Relaxed surfaces of Ni6SbGaGe2 (Cmcm)

Miller indices refer to the conventional cell with roughly a = 12.8 Å, b = 11.4 Å, c = 7.3 Å. A slab's termination, or an adsorbate's site, needn't be the most stable one. Unless it was free, the lattice is the bulk crystal's, which may come from another functional.

A (100) slab (8 Ga, 16 Ge, 48 Ni and 8 Sb atoms), relaxed in RPBE with the first 40 atoms held:
80
Lattice="7.4682 0 0 0 11.5496 0 0 0 25.4985" pbc="T T F"
Ga 1.867 0.602 5.921
Ga 5.601 10.948 5.921
Ge 4.103 3.758 6.327
Ge 7.1 3.758 6.327
Ge 0.369 7.792 6.327
Ge 3.365 7.792 6.327
Ni 4.156 1.307 6.574
Ni 7.047 1.307 6.574
Ni 0.422 10.242 6.574
Ni 3.312 10.242 6.574
Ni 1.867 2.918 6.901
Ni 5.601 5.548 6.871
Ni 1.867 6.001 6.871
Ni 5.601 8.632 6.901
Ni 5.601 2.71 8.296
Ni 1.867 8.839 8.296
Ni 1.867 0.039 8.378
Ni 5.601 11.511 8.378
Ni 0.477 4.464 8.495
Ni 3.257 4.464 8.495
Ni 4.211 7.086 8.495
Ni 6.991 7.086 8.495
Ge 0.361 1.91 8.729
Ge 3.373 1.91 8.729
Ge 4.095 9.64 8.729
Ge 7.107 9.64 8.729
Ga 5.601 4.972 9.227
Ga 1.867 6.578 9.227
Sb 5.601 1.018 10.742
Ni 1.867 1.448 10.742
Ni 4.239 3.118 10.742
Ni 6.963 3.118 10.742
Sb 1.867 4.028 10.742
Ni 0 5.775 10.742
Ni 3.734 5.775 10.742
Sb 5.601 7.522 10.742
Ni 0.505 8.432 10.742
Ni 3.229 8.432 10.742
Ni 5.601 10.102 10.742
Sb 1.867 10.532 10.742
Ga 5.601 4.985 12.303
Ga 1.867 6.564 12.303
Ge 0.331 1.899 12.774
Ge 3.403 1.899 12.774
Ge 4.065 9.65 12.774
Ge 7.137 9.65 12.774
Ni 0.439 4.428 12.919
Ni 3.295 4.428 12.919
Ni 4.173 7.121 12.919
Ni 7.029 7.121 12.919
Ni 1.867 0.103 13.166
Ni 5.601 2.748 13.249
Ni 1.867 8.801 13.249
Ni 5.601 11.447 13.166
Ni 1.867 2.938 14.494
Ni 5.601 8.612 14.494
Ni 1.867 5.631 14.737
Ni 5.601 5.919 14.737
Ni 4.286 1.3 14.916
Ni 6.917 1.3 14.916
Ni 0.551 10.249 14.916
Ni 3.183 10.249 14.916
Ge 3.944 4.119 15.155
Ge 7.258 4.119 15.155
Ge 0.21 7.43 15.155
Ge 3.524 7.43 15.155
Ga 1.867 0.803 15.714
Ga 5.601 10.746 15.714
Ni 0.514 2.656 16.821
Ni 3.221 2.656 16.821
Ni 5.601 4.267 16.805
Ni 1.867 7.283 16.805
Ni 4.248 8.894 16.821
Ni 6.955 8.894 16.821
Ni 0 0 17.077
Ni 3.734 0 17.077
Sb 1.867 4.745 17.403
Sb 5.601 6.804 17.403
Sb 5.601 1.762 17.47
Sb 1.867 9.788 17.47

A (100) slab (8 Ga, 16 Ge, 48 Ni and 8 Sb atoms), relaxed in RPBE with the first 40 atoms held:
80
Lattice="7.4682 0 0 0 11.5496 0 0 0 25.4985" pbc="T T F"
Sb 5.601 1.753 5.535
Sb 1.867 9.797 5.535
Sb 1.867 4.729 5.59
Sb 5.601 6.82 5.59
Ni 0 0 5.95
Ni 3.734 0 5.95
Ni 0.516 2.635 6.172
Ni 3.218 2.635 6.172
Ni 5.601 4.27 6.155
Ni 1.867 7.279 6.155
Ni 4.25 8.914 6.172
Ni 6.952 8.914 6.172
Ga 1.867 0.787 7.317
Ga 5.601 10.763 7.317
Ge 3.96 4.097 7.824
Ge 7.242 4.097 7.824
Ge 0.226 7.452 7.824
Ge 3.508 7.452 7.824
Ni 4.272 1.312 8.121
Ni 6.93 1.312 8.121
Ni 0.538 10.238 8.121
Ni 3.196 10.238 8.121
Ni 1.867 5.664 8.236
Ni 5.601 5.885 8.236
Ni 1.867 2.944 8.49
Ni 5.601 8.606 8.49
Ni 5.601 2.755 9.766
Ni 1.867 8.795 9.766
Ni 1.867 0.098 9.853
Ni 5.601 11.451 9.853
Ni 0.461 4.465 10.022
Ni 3.273 4.465 10.022
Ni 4.195 7.084 10.022
Ni 7.007 7.084 10.022
Ge 0.364 1.928 10.263
Ge 3.37 1.928 10.263
Ge 4.098 9.621 10.263
Ge 7.104 9.621 10.263
Ga 5.601 4.972 10.742
Ga 1.867 6.578 10.742
Sb 5.601 1.029 12.223
Sb 1.867 10.52 12.223
Ni 1.867 1.449 12.265
Ni 4.235 3.125 12.264
Ni 6.967 3.125 12.264
Sb 1.867 4.025 12.277
Ni 0 5.775 12.267
Ni 3.734 5.775 12.267
Sb 5.601 7.524 12.277
Ni 0.501 8.425 12.264
Ni 3.233 8.425 12.264
Ni 5.601 10.101 12.265
Ga 5.601 4.922 13.758
Ga 1.867 6.628 13.758
Ge 0.357 1.895 14.268
Ge 3.377 1.895 14.268
Ge 4.091 9.655 14.268
Ge 7.111 9.655 14.268
Ni 0.483 4.469 14.513
Ni 3.252 4.469 14.513
Ni 4.217 7.08 14.513
Ni 6.986 7.08 14.513
Ni 1.867 0.022 14.607
Ni 5.601 11.528 14.607
Ni 5.601 2.691 14.709
Ni 1.867 8.858 14.709
Ni 1.867 2.911 16.09
Ni 5.601 5.524 16.111
Ni 1.867 6.026 16.111
Ni 5.601 8.639 16.09
Ni 4.154 1.306 16.43
Ni 7.048 1.306 16.43
Ni 0.42 10.244 16.43
Ni 3.314 10.244 16.43
Ge 4.102 3.747 16.672
Ge 7.1 3.747 16.672
Ge 0.368 7.803 16.672
Ge 3.366 7.803 16.672
Ga 1.867 0.601 17.072
Ga 5.601 10.949 17.072

A (100) slab with H added as an adsorbate (8 Ga, 16 Ge, 1 H, 48 Ni and 8 Sb atoms), relaxed in RPBE with the first 40 atoms held:
81
Lattice="7.4682 0 0 0 11.5496 0 0 0 25.4985" pbc="T T F"
Ga 1.867 0.602 5.921
Ga 5.601 10.948 5.921
Ge 4.103 3.758 6.327
Ge 7.1 3.758 6.327
Ge 0.369 7.792 6.327
Ge 3.365 7.792 6.327
Ni 4.156 1.307 6.574
Ni 7.047 1.307 6.574
Ni 0.422 10.242 6.574
Ni 3.312 10.242 6.574
Ni 1.867 2.918 6.901
Ni 5.601 5.548 6.871
Ni 1.867 6.001 6.871
Ni 5.601 8.632 6.901
Ni 5.601 2.71 8.296
Ni 1.867 8.839 8.296
Ni 1.867 0.039 8.378
Ni 5.601 11.511 8.378
Ni 0.477 4.464 8.495
Ni 3.257 4.464 8.495
Ni 4.211 7.086 8.495
Ni 6.991 7.086 8.495
Ge 0.361 1.91 8.729
Ge 3.373 1.91 8.729
Ge 4.095 9.64 8.729
Ge 7.107 9.64 8.729
Ga 5.601 4.972 9.227
Ga 1.867 6.578 9.227
Sb 5.601 1.018 10.742
Ni 1.867 1.448 10.742
Ni 4.239 3.118 10.742
Ni 6.963 3.118 10.742
Sb 1.867 4.028 10.742
Ni 0 5.775 10.742
Ni 3.734 5.775 10.742
Sb 5.601 7.522 10.742
Ni 0.505 8.432 10.742
Ni 3.229 8.432 10.742
Ni 5.601 10.102 10.742
Sb 1.867 10.532 10.742
Ga 5.598 4.992 12.306
Ga 1.869 6.564 12.294
Ge 0.332 1.903 12.752
Ge 3.404 1.888 12.78
Ge 4.063 9.645 12.76
Ge 7.155 9.663 12.784
Ni 0.436 4.437 12.92
Ni 3.292 4.422 12.927
Ni 4.182 7.116 12.922
Ni 7.032 7.129 12.926
Ni 1.844 0.082 13.136
Ni 5.6 2.752 13.235
Ni 5.589 11.44 13.177
Ni 1.873 8.777 13.287
Ni 1.852 2.951 14.498
Ni 5.6 8.635 14.502
Ni 1.848 5.651 14.727
Ni 5.614 5.915 14.746
Ni 4.302 1.319 14.931
Ni 6.926 1.318 14.887
Ni 0.557 10.263 14.942
Ni 3.207 10.256 14.903
Ge 7.208 4.027 15.134
Ge 3.498 7.472 15.135
Ge 3.905 4.17 15.181
Ge 0.181 7.425 15.172
Ga 1.89 0.785 15.623
Ga 5.645 10.772 15.745
Ni 3.163 2.68 16.817
Ni 5.596 4.274 16.81
Ni 1.859 7.287 16.798
Ni 4.248 8.905 16.818
Ni 6.952 8.914 16.839
Ni 0.503 2.614 16.9
Ni 0.097 0.096 17.143
Ni 3.731 11.529 17.062
Sb 1.811 4.769 17.386
Sb 5.585 6.819 17.41
Sb 5.523 1.774 17.457
Sb 1.868 9.768 17.482
H 0.918 1.323 17.846

A (100) slab with H added as an adsorbate (8 Ga, 16 Ge, 1 H, 48 Ni and 8 Sb atoms), relaxed in RPBE with the first 40 atoms held:
81
Lattice="7.4682 0 0 0 11.5496 0 0 0 25.4985" pbc="T T F"
Sb 5.601 1.753 5.535
Sb 1.867 9.797 5.535
Sb 1.867 4.729 5.59
Sb 5.601 6.82 5.59
Ni 0 0 5.95
Ni 3.734 0 5.95
Ni 0.516 2.635 6.172
Ni 3.218 2.635 6.172
Ni 5.601 4.27 6.155
Ni 1.867 7.279 6.155
Ni 4.25 8.914 6.172
Ni 6.952 8.914 6.172
Ga 1.867 0.787 7.317
Ga 5.601 10.763 7.317
Ge 3.96 4.097 7.824
Ge 7.242 4.097 7.824
Ge 0.226 7.452 7.824
Ge 3.508 7.452 7.824
Ni 4.272 1.312 8.121
Ni 6.93 1.312 8.121
Ni 0.538 10.238 8.121
Ni 3.196 10.238 8.121
Ni 1.867 5.664 8.236
Ni 5.601 5.885 8.236
Ni 1.867 2.944 8.49
Ni 5.601 8.606 8.49
Ni 5.601 2.755 9.766
Ni 1.867 8.795 9.766
Ni 1.867 0.098 9.853
Ni 5.601 11.451 9.853
Ni 0.461 4.465 10.022
Ni 3.273 4.465 10.022
Ni 4.195 7.084 10.022
Ni 7.007 7.084 10.022
Ge 0.364 1.928 10.263
Ge 3.37 1.928 10.263
Ge 4.098 9.621 10.263
Ge 7.104 9.621 10.263
Ga 5.601 4.972 10.742
Ga 1.867 6.578 10.742
Sb 5.6 1.021 12.219
Ni 0.493 8.438 12.247
Ni 3.24 8.438 12.245
Sb 1.865 10.526 12.224
Ni 1.869 1.454 12.263
Ni 4.233 3.115 12.273
Ni 6.971 3.115 12.273
Sb 1.868 4.032 12.313
Ni 3.736 5.764 12.277
Ni 7.467 5.765 12.276
Sb 5.6 7.513 12.31
Ni 5.603 10.094 12.266
Ga 5.602 4.916 13.75
Ga 1.868 6.703 13.658
Ge 0.335 1.845 14.259
Ge 3.401 1.845 14.261
Ge 4.08 9.648 14.258
Ge 7.118 9.65 14.262
Ni 4.206 7.074 14.541
Ni 6.997 7.078 14.537
Ni 1.867 0.001 14.613
Ni 0.448 4.46 14.585
Ni 3.288 4.461 14.587
Ni 5.593 11.522 14.609
Ni 5.602 2.693 14.732
Ni 1.864 8.858 14.779
H 1.867 4.489 15.583
Ni 1.865 6.258 15.998
Ni 1.87 2.811 16.089
Ni 5.612 5.477 16.101
Ni 5.6 8.686 16.083
Ni 4.139 1.28 16.449
Ni 7.064 1.276 16.445
Ni 0.39 10.263 16.433
Ni 3.344 10.267 16.428
Ge 4.197 3.659 16.742
Ge 7.013 3.654 16.741
Ge 0.305 7.845 16.726
Ge 3.418 7.855 16.722
Ga 1.867 0.544 17.106
Ga 5.601 10.965 17.106

A (100) slab with H added as an adsorbate (8 Ga, 16 Ge, 1 H, 48 Ni and 8 Sb atoms), relaxed in RPBE with the first 40 atoms held:
81
Lattice="7.4682 0 0 0 11.5496 0 0 0 25.4985" pbc="T T F"
Sb 5.601 1.753 5.535
Sb 1.867 9.797 5.535
Sb 1.867 4.729 5.59
Sb 5.601 6.82 5.59
Ni 0 0 5.95
Ni 3.734 0 5.95
Ni 0.516 2.635 6.172
Ni 3.218 2.635 6.172
Ni 5.601 4.27 6.155
Ni 1.867 7.279 6.155
Ni 4.25 8.914 6.172
Ni 6.952 8.914 6.172
Ga 1.867 0.787 7.317
Ga 5.601 10.763 7.317
Ge 3.96 4.097 7.824
Ge 7.242 4.097 7.824
Ge 0.226 7.452 7.824
Ge 3.508 7.452 7.824
Ni 4.272 1.312 8.121
Ni 6.93 1.312 8.121
Ni 0.538 10.238 8.121
Ni 3.196 10.238 8.121
Ni 1.867 5.664 8.236
Ni 5.601 5.885 8.236
Ni 1.867 2.944 8.49
Ni 5.601 8.606 8.49
Ni 5.601 2.755 9.766
Ni 1.867 8.795 9.766
Ni 1.867 0.098 9.853
Ni 5.601 11.451 9.853
Ni 0.461 4.465 10.022
Ni 3.273 4.465 10.022
Ni 4.195 7.084 10.022
Ni 7.007 7.084 10.022
Ge 0.364 1.928 10.263
Ge 3.37 1.928 10.263
Ge 4.098 9.621 10.263
Ge 7.104 9.621 10.263
Ga 5.601 4.972 10.742
Ga 1.867 6.578 10.742
Sb 5.612 1.028 12.246
Sb 1.873 4.028 12.235
Sb 1.862 10.522 12.202
Ni 1.844 1.45 12.278
Ni 4.236 3.114 12.27
Ni 6.963 3.13 12.263
Ni 3.744 5.767 12.265
Ni 7.443 5.776 12.271
Sb 5.603 7.52 12.293
Ni 0.508 8.41 12.269
Ni 3.233 8.433 12.252
Ni 5.623 10.104 12.262
Ga 1.84 6.617 13.739
Ga 5.581 4.939 13.855
Ge 0.35 1.927 14.305
Ge 3.298 1.927 14.285
Ge 7.159 9.598 14.256
Ge 4.095 9.733 14.253
Ni 0.486 4.456 14.425
Ni 4.148 7.171 14.44
Ni 3.23 4.434 14.509
Ni 6.967 6.996 14.611
Ni 1.865 11.541 14.586
Ni 5.737 11.494 14.625
Ni 5.548 2.656 14.691
Ni 1.914 8.821 14.745
Ni 1.997 6.012 16.136
Ni 5.663 8.698 16.06
Ni 1.63 3.103 16.216
Ni 5.038 5.739 16.221
Ni 4.151 1.251 16.392
Ni 7.085 1.29 16.432
Ni 0.431 10.283 16.424
Ni 3.343 10.23 16.452
Ge 4.064 3.632 16.642
Ge 7.296 5.028 16.644
Ge 3.527 7.786 16.717
Ge 0.524 7.909 16.694
Ga 1.892 0.61 17.04
Ga 5.619 10.974 17.101
H 0.512 2.435 17.247

A (100) slab with H added as an adsorbate (8 Ga, 16 Ge, 1 H, 48 Ni and 8 Sb atoms), relaxed in RPBE with the first 40 atoms held:
81
Lattice="7.4682 0 0 0 11.5496 0 0 0 25.4985" pbc="T T F"
Sb 5.601 1.753 5.535
Sb 1.867 9.797 5.535
Sb 1.867 4.729 5.59
Sb 5.601 6.82 5.59
Ni 0 0 5.95
Ni 3.734 0 5.95
Ni 0.516 2.635 6.172
Ni 3.218 2.635 6.172
Ni 5.601 4.27 6.155
Ni 1.867 7.279 6.155
Ni 4.25 8.914 6.172
Ni 6.952 8.914 6.172
Ga 1.867 0.787 7.317
Ga 5.601 10.763 7.317
Ge 3.96 4.097 7.824
Ge 7.242 4.097 7.824
Ge 0.226 7.452 7.824
Ge 3.508 7.452 7.824
Ni 4.272 1.312 8.121
Ni 6.93 1.312 8.121
Ni 0.538 10.238 8.121
Ni 3.196 10.238 8.121
Ni 1.867 5.664 8.236
Ni 5.601 5.885 8.236
Ni 1.867 2.944 8.49
Ni 5.601 8.606 8.49
Ni 5.601 2.755 9.766
Ni 1.867 8.795 9.766
Ni 1.867 0.098 9.853
Ni 5.601 11.451 9.853
Ni 0.461 4.465 10.022
Ni 3.273 4.465 10.022
Ni 4.195 7.084 10.022
Ni 7.007 7.084 10.022
Ge 0.364 1.928 10.263
Ge 3.37 1.928 10.263
Ge 4.098 9.621 10.263
Ge 7.104 9.621 10.263
Ga 5.601 4.972 10.742
Ga 1.867 6.578 10.742
Sb 5.625 1.034 12.2
Sb 1.842 10.517 12.201
Ni 1.889 1.446 12.266
Ni 4.248 3.129 12.27
Ni 6.971 3.131 12.267
Sb 1.874 4.023 12.265
Ni 0 5.776 12.264
Ni 3.734 5.776 12.282
Sb 5.594 7.529 12.264
Ni 0.497 8.42 12.267
Ni 3.22 8.423 12.272
Ni 5.577 10.105 12.267
Ga 5.597 4.942 13.802
Ga 1.873 6.611 13.802
Ge 3.443 1.863 14.245
Ge 4.022 9.687 14.248
Ge 0.408 1.883 14.286
Ge 7.055 9.673 14.285
Ni 0.474 4.409 14.464
Ni 3.232 4.504 14.523
Ni 4.238 7.049 14.522
Ni 6.995 7.145 14.464
Ni 1.9 -0.001 14.58
Ni 5.559 0.007 14.58
Ni 5.668 2.7 14.729
Ni 1.794 8.854 14.731
Ni 2.002 2.919 16.085
Ni 5.465 8.633 16.087
Ni 5.97 5.615 16.166
Ni 1.499 5.938 16.164
Ni 4.229 1.401 16.441
Ni 3.231 10.15 16.444
Ni 7.077 1.271 16.477
Ni 0.381 10.284 16.479
Ge 4.276 3.864 16.62
Ge 3.191 7.688 16.618
Ge 7.285 3.734 16.714
Ge 0.181 7.817 16.715
Ga 2.002 0.627 17.018
Ga 5.458 10.925 17.019
H 7.463 0.003 17.525

A (100) slab (8 Ga, 16 Ge, 48 Ni and 8 Sb atoms), relaxed in RPBE with the first 40 atoms held:
80
Lattice="7.4682 0 0 0 11.5496 0 0 0 25.4985" pbc="T T F"
Sb 5.601 1.753 5.535
Sb 1.867 9.797 5.535
Sb 1.867 4.729 5.59
Sb 5.601 6.82 5.59
Ni 0 0 5.95
Ni 3.734 0 5.95
Ni 0.516 2.635 6.172
Ni 3.218 2.635 6.172
Ni 5.601 4.27 6.155
Ni 1.867 7.279 6.155
Ni 4.25 8.914 6.172
Ni 6.952 8.914 6.172
Ga 1.867 0.787 7.317
Ga 5.601 10.763 7.317
Ge 3.96 4.097 7.824
Ge 7.242 4.097 7.824
Ge 0.226 7.452 7.824
Ge 3.508 7.452 7.824
Ni 4.272 1.312 8.121
Ni 6.93 1.312 8.121
Ni 0.538 10.238 8.121
Ni 3.196 10.238 8.121
Ni 1.867 5.664 8.236
Ni 5.601 5.885 8.236
Ni 1.867 2.944 8.49
Ni 5.601 8.606 8.49
Ni 5.601 2.755 9.766
Ni 1.867 8.795 9.766
Ni 1.867 0.098 9.853
Ni 5.601 11.451 9.853
Ni 0.461 4.465 10.022
Ni 3.273 4.465 10.022
Ni 4.195 7.084 10.022
Ni 7.007 7.084 10.022
Ge 0.364 1.928 10.263
Ge 3.37 1.928 10.263
Ge 4.098 9.621 10.263
Ge 7.104 9.621 10.263
Ga 5.601 4.972 10.742
Ga 1.867 6.578 10.742
Sb 1.883 4.033 12.236
Ni 3.214 8.424 12.241
Sb 1.844 10.523 12.188
Sb 5.63 1.023 12.268
Ni 1.824 1.452 12.3
Ni 4.25 3.12 12.255
Ni 6.983 3.119 12.271
Ni 3.753 5.771 12.26
Ni 7.44 5.772 12.268
Sb 5.597 7.519 12.305
Ni 0.492 8.417 12.277
Ni 5.611 10.098 12.251
Ga 1.834 6.626 13.714
Ga 5.61 4.945 13.865
Ge 4.013 9.698 14.244
Ge 3.308 1.954 14.269
Ge 7.116 9.619 14.263
Ge 0.408 1.952 14.357
Ni 0.513 4.462 14.442
Ni 3.274 4.489 14.504
Ni 4.128 7.179 14.453
Ni 5.572 2.632 14.635
Ni 6.977 7.015 14.618
Ni 5.576 11.442 14.632
Ni 1.965 11.502 14.575
Ni 1.846 8.797 14.803
Ni 1.789 3.127 16.147
Ni 1.944 6.088 16.1
Ni 5.626 8.718 16.063
Ni 5.137 5.798 16.217
Ni 4.12 1.293 16.392
Ni 6.938 1.285 16.376
Ni 0.406 10.33 16.417
Ni 3.286 10.274 16.452
Ge 4.204 3.67 16.613
Ge 7.351 4.877 16.693
Ge 3.494 7.816 16.732
Ge 0.431 7.909 16.736
Ga 1.791 0.743 16.995
Ga 5.564 10.975 17.121

A (100) slab with Cl added as an adsorbate (1 Cl, 8 Ga, 16 Ge, 48 Ni and 8 Sb atoms), relaxed in RPBE with the first 40 atoms held:
81
Lattice="7.4682 0 0 0 11.5496 0 0 0 25.4985" pbc="T T F"
Sb 5.601 1.753 5.535
Sb 1.867 9.797 5.535
Sb 1.867 4.729 5.59
Sb 5.601 6.82 5.59
Ni 0 0 5.95
Ni 3.734 0 5.95
Ni 0.516 2.635 6.172
Ni 3.218 2.635 6.172
Ni 5.601 4.27 6.155
Ni 1.867 7.279 6.155
Ni 4.25 8.914 6.172
Ni 6.952 8.914 6.172
Ga 1.867 0.787 7.317
Ga 5.601 10.763 7.317
Ge 3.96 4.097 7.824
Ge 7.242 4.097 7.824
Ge 0.226 7.452 7.824
Ge 3.508 7.452 7.824
Ni 4.272 1.312 8.121
Ni 6.93 1.312 8.121
Ni 0.538 10.238 8.121
Ni 3.196 10.238 8.121
Ni 1.867 5.664 8.236
Ni 5.601 5.885 8.236
Ni 1.867 2.944 8.49
Ni 5.601 8.606 8.49
Ni 5.601 2.755 9.766
Ni 1.867 8.795 9.766
Ni 1.867 0.098 9.853
Ni 5.601 11.451 9.853
Ni 0.461 4.465 10.022
Ni 3.273 4.465 10.022
Ni 4.195 7.084 10.022
Ni 7.007 7.084 10.022
Ge 0.364 1.928 10.263
Ge 3.37 1.928 10.263
Ge 4.098 9.621 10.263
Ge 7.104 9.621 10.263
Ga 5.601 4.972 10.742
Ga 1.867 6.578 10.742
Sb 5.595 1.025 12.212
Ni 4.221 3.106 12.247
Ni 6.948 3.145 12.24
Sb 1.852 10.514 12.233
Ni 1.84 1.437 12.273
Sb 1.861 4.028 12.281
Ni 0.027 5.786 12.289
Ni 3.719 5.787 12.265
Sb 5.6 7.516 12.253
Ni 0.504 8.412 12.27
Ni 3.245 8.438 12.26
Ni 5.656 10.097 12.269
Ga 5.616 4.924 13.717
Ga 1.877 6.606 13.873
Ge 0.287 1.975 14.237
Ge 3.318 1.798 14.266
Ge 4.237 9.61 14.271
Ni 3.315 4.358 14.429
Ge 7.152 9.591 14.353
Ni 4.221 7.1 14.528
Ni 6.96 7.097 14.504
Ni 1.598 0.031 14.618
Ni 0.478 4.526 14.573
Ni 1.963 8.921 14.616
Ni 5.708 11.539 14.585
Ni 5.519 2.715 14.709
Ni 1.784 2.917 16.075
Ni 5.483 5.507 16.104
Ni 5.634 8.614 16.141
Ni 2.56 5.795 16.247
Ni 3.313 10.374 16.321
Ni 7.06 1.285 16.414
Ni 4.12 1.392 16.455
Ni 0.45 10.292 16.492
Ge 0.278 6.219 16.581
Ge 3.281 8.001 16.614
Ge 6.865 3.59 16.71
Ge 3.935 3.79 16.749
Ga 5.538 11.052 17.042
Ga 1.864 0.644 17.076
Cl 6.999 8.907 18.109

A (100) slab with Cl added as an adsorbate (1 Cl, 8 Ga, 16 Ge, 48 Ni and 8 Sb atoms), relaxed in RPBE with the first 40 atoms held:
81
Lattice="7.4682 0 0 0 11.5496 0 0 0 25.4985" pbc="T T F"
Ga 1.867 0.602 5.921
Ga 5.601 10.948 5.921
Ge 4.103 3.758 6.327
Ge 7.1 3.758 6.327
Ge 0.369 7.792 6.327
Ge 3.365 7.792 6.327
Ni 4.156 1.307 6.574
Ni 7.047 1.307 6.574
Ni 0.422 10.242 6.574
Ni 3.312 10.242 6.574
Ni 1.867 2.918 6.901
Ni 5.601 5.548 6.871
Ni 1.867 6.001 6.871
Ni 5.601 8.632 6.901
Ni 5.601 2.71 8.296
Ni 1.867 8.839 8.296
Ni 1.867 0.039 8.378
Ni 5.601 11.511 8.378
Ni 0.477 4.464 8.495
Ni 3.257 4.464 8.495
Ni 4.211 7.086 8.495
Ni 6.991 7.086 8.495
Ge 0.361 1.91 8.729
Ge 3.373 1.91 8.729
Ge 4.095 9.64 8.729
Ge 7.107 9.64 8.729
Ga 5.601 4.972 9.227
Ga 1.867 6.578 9.227
Sb 5.601 1.018 10.742
Ni 1.867 1.448 10.742
Ni 4.239 3.118 10.742
Ni 6.963 3.118 10.742
Sb 1.867 4.028 10.742
Ni 0 5.775 10.742
Ni 3.734 5.775 10.742
Sb 5.601 7.522 10.742
Ni 0.505 8.432 10.742
Ni 3.229 8.432 10.742
Ni 5.601 10.102 10.742
Sb 1.867 10.532 10.742
Ga 5.585 4.978 12.299
Ga 1.862 6.57 12.305
Ge 4.092 9.705 12.742
Ge 0.292 1.848 12.775
Ge 3.362 1.946 12.777
Ge 7.134 9.591 12.796
Ni 0.424 4.404 12.891
Ni 4.188 7.143 12.892
Ni 3.271 4.459 12.951
Ni 7.041 7.093 12.979
Ni 5.689 11.469 13.134
Ni 1.859 0.106 13.177
Ni 1.908 8.839 13.194
Ni 5.598 2.731 13.25
Ni 1.816 2.92 14.5
Ni 5.587 8.602 14.509
Ni 1.695 5.646 14.738
Ni 5.502 5.895 14.727
Ni 4.206 1.278 14.89
Ni 3.165 10.264 14.892
Ni 6.855 1.284 14.977
Ge 3.314 7.576 15.011
Ni 0.503 10.232 14.952
Ge 7.099 3.99 15.059
Ge 3.732 4.283 15.246
Ge 0.025 7.335 15.319
Ga 5.559 10.767 15.624
Ga 1.747 0.794 15.741
Ni 4.221 8.841 16.74
Ni 0.41 2.671 16.832
Ni 3.113 2.656 16.809
Ni 5.515 4.248 16.759
Ni 1.854 7.225 16.822
Ni 3.679 0.023 17.033
Ni 6.849 8.88 16.981
Ni 7.305 11.496 17.222
Sb 1.894 9.758 17.304
Sb 5.392 6.722 17.41
Sb 5.485 1.81 17.456
Sb 1.732 4.723 17.46
Cl 6.486 10.157 18.928

A (100) slab with Cl added as an adsorbate (1 Cl, 8 Ga, 16 Ge, 48 Ni and 8 Sb atoms), relaxed in RPBE with the first 40 atoms held:
81
Lattice="7.4682 0 0 0 11.5496 0 0 0 25.4985" pbc="T T F"
Sb 5.601 1.753 5.535
Sb 1.867 9.797 5.535
Sb 1.867 4.729 5.59
Sb 5.601 6.82 5.59
Ni 0 0 5.95
Ni 3.734 0 5.95
Ni 0.516 2.635 6.172
Ni 3.218 2.635 6.172
Ni 5.601 4.27 6.155
Ni 1.867 7.279 6.155
Ni 4.25 8.914 6.172
Ni 6.952 8.914 6.172
Ga 1.867 0.787 7.317
Ga 5.601 10.763 7.317
Ge 3.96 4.097 7.824
Ge 7.242 4.097 7.824
Ge 0.226 7.452 7.824
Ge 3.508 7.452 7.824
Ni 4.272 1.312 8.121
Ni 6.93 1.312 8.121
Ni 0.538 10.238 8.121
Ni 3.196 10.238 8.121
Ni 1.867 5.664 8.236
Ni 5.601 5.885 8.236
Ni 1.867 2.944 8.49
Ni 5.601 8.606 8.49
Ni 5.601 2.755 9.766
Ni 1.867 8.795 9.766
Ni 1.867 0.098 9.853
Ni 5.601 11.451 9.853
Ni 0.461 4.465 10.022
Ni 3.273 4.465 10.022
Ni 4.195 7.084 10.022
Ni 7.007 7.084 10.022
Ge 0.364 1.928 10.263
Ge 3.37 1.928 10.263
Ge 4.098 9.621 10.263
Ge 7.104 9.621 10.263
Ga 5.601 4.972 10.742
Ga 1.867 6.578 10.742
Sb 5.613 1.045 12.212
Ni 1.852 1.464 12.229
Ni 4.235 3.134 12.229
Ni 6.969 3.138 12.239
Ni 3.743 5.778 12.247
Ni 0.518 8.419 12.25
Ni 3.245 8.464 12.242
Sb 1.87 4.028 12.28
Ni 7.446 5.761 12.3
Sb 5.609 7.51 12.295
Ni 5.627 10.113 12.283
Sb 1.869 10.56 12.317
Ga 5.603 4.79 13.846
Ga 1.838 6.604 13.805
Ge 3.46 1.9 14.212
Ge 7.125 9.583 14.24
Ge 4.164 9.716 14.283
Ge 0.016 1.974 14.372
Ni 3.276 4.471 14.44
Ni 4.147 7.188 14.418
Ni 0.505 4.419 14.5
Ni 5.802 0.036 14.617
Ni 6.955 6.972 14.6
Ni 1.926 8.888 14.634
Ni 1.682 0.22 14.668
Ni 1.852 2.697 15.839
Ni 5.953 3.313 15.877
Ni 5.682 8.591 16.086
Ni 4.938 5.748 16.212
Ni 2.095 5.805 16.23
Ni 4.193 1.331 16.381
Ni 0.424 10.206 16.373
Ni 3.272 10.154 16.445
Ni 7.018 1.153 16.568
Ge 7.232 5.216 16.627
Ge 3.505 7.736 16.72
Ge 0.642 7.873 16.658
Ge 3.756 3.753 16.75
Ga 5.534 10.869 17.027
Ga 1.967 0.524 17.145
Cl 0.428 1.572 18.697
